Relaxed structures from a DFT study of the reaction BH3(g) → BH2* + H* (dissociative adsorption) at the two atoms of one dimer (bare Si and bare Si) on clean Si0.5Ge0.5(001)-2×1, strained to the lattice of Si (−2.0%)

They can include metastable forms and reference structures, such as a clean host or a free molecule. Learned potentials proposed many of the starting structures, and made any amorphous part.

A slab (BGe55H35Si57), relaxed in r2SCAN+rVV10 with the first 64 atoms held:
148
Lattice="15.3748 0 0 0 15.3748 0 0 0 25" pbc="T T F"
H 1.922 0.803 6.033
H 5.766 0.766 6
H 9.609 0.803 6.033
H 13.453 0.766 6
H 1.922 3.04 6.033
H 9.609 3.04 6.033
H 5.766 3.078 6
H 13.453 3.078 6
H 1.922 4.647 6.033
H 5.766 4.647 6.033
H 9.609 4.61 6
H 13.453 4.61 6
H 1.922 6.884 6.033
H 5.766 6.884 6.033
H 9.609 6.921 6
H 13.453 6.921 6
H 1.922 8.453 6
H 5.766 8.453 6
H 9.609 8.453 6
H 13.453 8.491 6.033
H 13.453 10.728 6.033
H 1.922 10.765 6
H 5.766 10.765 6
H 9.609 10.765 6
H 1.922 12.335 6.033
H 5.766 12.335 6.033
H 9.609 12.297 6
H 13.453 12.335 6.033
H 1.922 14.571 6.033
H 5.766 14.571 6.033
H 9.609 14.609 6
H 13.453 14.571 6.033
Si 1.922 1.922 7.018
Ge 5.766 1.922 7.018
Si 9.609 1.922 7.018
Ge 13.453 1.922 7.018
Si 1.922 5.766 7.018
Si 5.766 5.766 7.018
Ge 9.609 5.766 7.018
Ge 13.453 5.766 7.018
Ge 1.922 9.609 7.018
Ge 5.766 9.609 7.018
Ge 9.609 9.609 7.018
Si 13.453 9.609 7.018
Si 1.922 13.453 7.018
Si 5.766 13.453 7.018
Ge 9.609 13.453 7.018
Si 13.453 13.453 7.018
Si 0 1.922 8.424
Ge 3.844 1.922 8.424
Si 7.687 1.922 8.424
Ge 11.531 1.922 8.424
Ge 0 5.766 8.424
Si 3.844 5.766 8.424
Ge 7.687 5.766 8.424
Ge 11.531 5.766 8.424
Ge 0 9.609 8.424
Si 3.844 9.609 8.424
Si 7.687 9.609 8.424
Si 11.531 9.609 8.424
Ge 0 13.453 8.424
Ge 3.844 13.453 8.424
Si 7.687 13.453 8.424
Si 11.531 13.453 8.424
Si 7.668 0 9.791
Si 15.32 0.03 9.813
Ge 7.67 3.813 9.827
Si 11.609 3.842 9.825
Ge 15.333 3.815 9.844
Si 3.894 3.867 9.788
Ge 3.828 7.689 9.821
Si 15.341 7.687 9.829
Ge 3.879 11.503 9.835
Si 7.696 11.529 9.764
Si 11.564 11.533 9.775
Si 15.368 11.533 9.815
Ge 3.834 -0.001 9.873
Ge 7.667 7.715 9.852
Ge 11.533 7.719 9.85
Ge 11.547 15.343 9.862
Si 1.849 0.031 11.147
Ge 1.979 3.815 11.146
Ge 9.666 3.791 11.142
Si 1.868 7.719 11.145
Si 1.908 11.513 11.119
Si 9.621 11.53 11.065
Si 9.596 7.724 11.198
Si 9.558 15.348 11.158
Si 13.468 0.006 11.299
Ge 5.75 3.841 11.314
Si 13.446 3.83 11.311
Ge 5.737 7.701 11.342
Ge 13.468 7.713 11.33
Ge 5.84 11.526 11.29
Ge 13.471 11.543 11.274
Ge 5.79 15.367 11.318
Si 9.595 13.406 12.45
Si 1.925 1.897 12.526
Si 9.604 1.869 12.517
Ge 1.919 5.789 12.536
Ge 9.654 5.755 12.517
Si 1.907 9.631 12.47
Si 9.633 9.672 12.466
Ge 1.909 13.45 12.492
Si 13.443 1.921 12.687
Si 13.5 13.482 12.703
Ge 5.722 1.919 12.814
Ge 13.483 5.74 12.793
Ge 5.755 5.763 12.813
Ge 5.76 9.63 12.821
Si 13.484 9.643 12.753
Ge 5.795 13.434 12.811
Ge 0.041 1.861 14.043
Si 0.102 9.542 14.008
Si 7.842 9.63 14.031
Si 3.678 9.711 14.036
Ge 11.452 9.756 14.033
Ge 11.473 13.319 13.976
Ge 7.795 1.773 14.114
Si 3.691 2.001 14.085
Ge 11.476 2.066 14.061
Ge 7.8 5.823 14.139
Si 0.098 5.906 14.122
Si 3.746 13.28 14.076
Si 7.848 13.538 14.063
Si 0.05 13.565 14.068
Ge 3.761 5.639 14.219
Ge 11.453 5.649 14.159
Si 0.957 3.885 14.849
Si 2.807 7.703 14.818
Si 0.953 11.56 14.78
Si 8.778 11.578 14.855
Ge 2.857 15.314 14.884
Ge 10.554 15.363 14.857
Ge 8.778 3.799 15.018
Si 10.746 7.73 15.041
Si 8.408 7.781 15.328
Si 0.583 7.761 15.521
Si 8.272 15.294 15.604
Si 11.084 3.818 15.699
Ge 3.225 11.493 15.663
Ge 11.058 11.563 15.726
Ge 0.475 15.365 15.691
Ge 3.215 3.746 15.754
H 10.944 7.804 16.64
B 9.577 7.817 16.989
H 9.562 6.792 17.608
H 9.575 8.874 17.553

A slab (BGe55H35Si57), relaxed in r2SCAN+rVV10 with the first 64 atoms held:
148
Lattice="15.3748 0 0 0 15.3748 0 0 0 25" pbc="T T F"
H 1.922 0.803 6.033
H 5.766 0.766 6
H 9.609 0.803 6.033
H 13.453 0.766 6
H 1.922 3.04 6.033
H 9.609 3.04 6.033
H 5.766 3.078 6
H 13.453 3.078 6
H 1.922 4.647 6.033
H 5.766 4.647 6.033
H 9.609 4.61 6
H 13.453 4.61 6
H 1.922 6.884 6.033
H 5.766 6.884 6.033
H 9.609 6.921 6
H 13.453 6.921 6
H 1.922 8.453 6
H 5.766 8.453 6
H 9.609 8.453 6
H 13.453 8.491 6.033
H 13.453 10.728 6.033
H 1.922 10.765 6
H 5.766 10.765 6
H 9.609 10.765 6
H 1.922 12.335 6.033
H 5.766 12.335 6.033
H 9.609 12.297 6
H 13.453 12.335 6.033
H 1.922 14.571 6.033
H 5.766 14.571 6.033
H 9.609 14.609 6
H 13.453 14.571 6.033
Si 1.922 1.922 7.018
Ge 5.766 1.922 7.018
Si 9.609 1.922 7.018
Ge 13.453 1.922 7.018
Si 1.922 5.766 7.018
Si 5.766 5.766 7.018
Ge 9.609 5.766 7.018
Ge 13.453 5.766 7.018
Ge 1.922 9.609 7.018
Ge 5.766 9.609 7.018
Ge 9.609 9.609 7.018
Si 13.453 9.609 7.018
Si 1.922 13.453 7.018
Si 5.766 13.453 7.018
Ge 9.609 13.453 7.018
Si 13.453 13.453 7.018
Si 0 1.922 8.424
Ge 3.844 1.922 8.424
Si 7.687 1.922 8.424
Ge 11.531 1.922 8.424
Ge 0 5.766 8.424
Si 3.844 5.766 8.424
Ge 7.687 5.766 8.424
Ge 11.531 5.766 8.424
Ge 0 9.609 8.424
Si 3.844 9.609 8.424
Si 7.687 9.609 8.424
Si 11.531 9.609 8.424
Ge 0 13.453 8.424
Ge 3.844 13.453 8.424
Si 7.687 13.453 8.424
Si 11.531 13.453 8.424
Si 7.669 0 9.791
Si 15.321 0.03 9.813
Ge 7.67 3.813 9.827
Si 11.606 3.842 9.826
Ge 15.329 3.815 9.844
Si 3.891 3.867 9.787
Ge 3.828 7.689 9.822
Ge 11.539 7.719 9.85
Si 15.341 7.687 9.828
Ge 3.876 11.504 9.833
Si 7.697 11.529 9.764
Si 11.563 11.533 9.775
Si 15.365 11.532 9.815
Ge 3.836 -0.001 9.874
Ge 7.673 7.715 9.851
Ge 11.547 15.343 9.862
Si 1.85 0.03 11.148
Ge 1.977 3.814 11.144
Ge 9.663 3.794 11.147
Si 1.868 7.718 11.146
Si 1.906 11.512 11.118
Si 9.621 11.528 11.068
Si 9.602 7.723 11.199
Si 9.558 15.347 11.157
Si 13.469 0.006 11.298
Ge 5.748 3.838 11.311
Si 13.443 3.833 11.312
Ge 5.742 7.701 11.339
Ge 13.472 7.713 11.333
Ge 5.837 11.531 11.287
Ge 13.469 11.541 11.275
Ge 5.792 15.367 11.321
Si 1.925 1.897 12.526
Si 9.605 1.867 12.517
Ge 1.918 5.787 12.536
Ge 9.673 5.759 12.524
Si 1.906 9.631 12.471
Si 9.654 9.669 12.467
Ge 1.909 13.448 12.492
Si 9.595 13.406 12.451
Si 13.445 1.921 12.684
Si 13.501 13.482 12.701
Ge 5.723 1.921 12.817
Ge 13.474 5.739 12.797
Ge 5.744 5.763 12.806
Ge 5.747 9.633 12.813
Si 13.475 9.645 12.757
Ge 5.797 13.433 12.816
Ge 0.042 1.862 14.043
Si 0.098 9.543 14.004
Si 3.673 9.713 14.041
Si 7.837 9.677 14.013
Ge 11.474 13.323 13.975
Ge 7.797 1.769 14.117
Si 3.69 2.003 14.086
Ge 11.479 2.064 14.06
Ge 7.791 5.777 14.139
Si 0.093 5.905 14.119
Ge 11.453 9.711 14.051
Si 3.745 13.281 14.077
Si 7.851 13.538 14.07
Si 0.05 13.565 14.068
Ge 3.757 5.64 14.221
Ge 11.452 5.7 14.175
Si 0.956 3.887 14.849
Si 2.8 7.704 14.82
Si 0.95 11.559 14.78
Si 8.818 11.595 14.858
Ge 2.857 15.315 14.884
Ge 10.556 15.363 14.859
Ge 8.818 3.779 15.019
Si 8.659 7.772 15.059
Si 10.983 7.741 15.308
Si 0.575 7.762 15.516
Si 8.274 15.294 15.61
Si 11.117 3.832 15.683
Ge 3.222 11.497 15.667
Ge 11.09 11.555 15.715
Ge 0.475 15.366 15.691
Ge 3.214 3.747 15.756
H 8.423 7.831 16.643
B 9.817 7.818 16.981
H 9.781 6.793 17.6
H 9.809 8.872 17.55
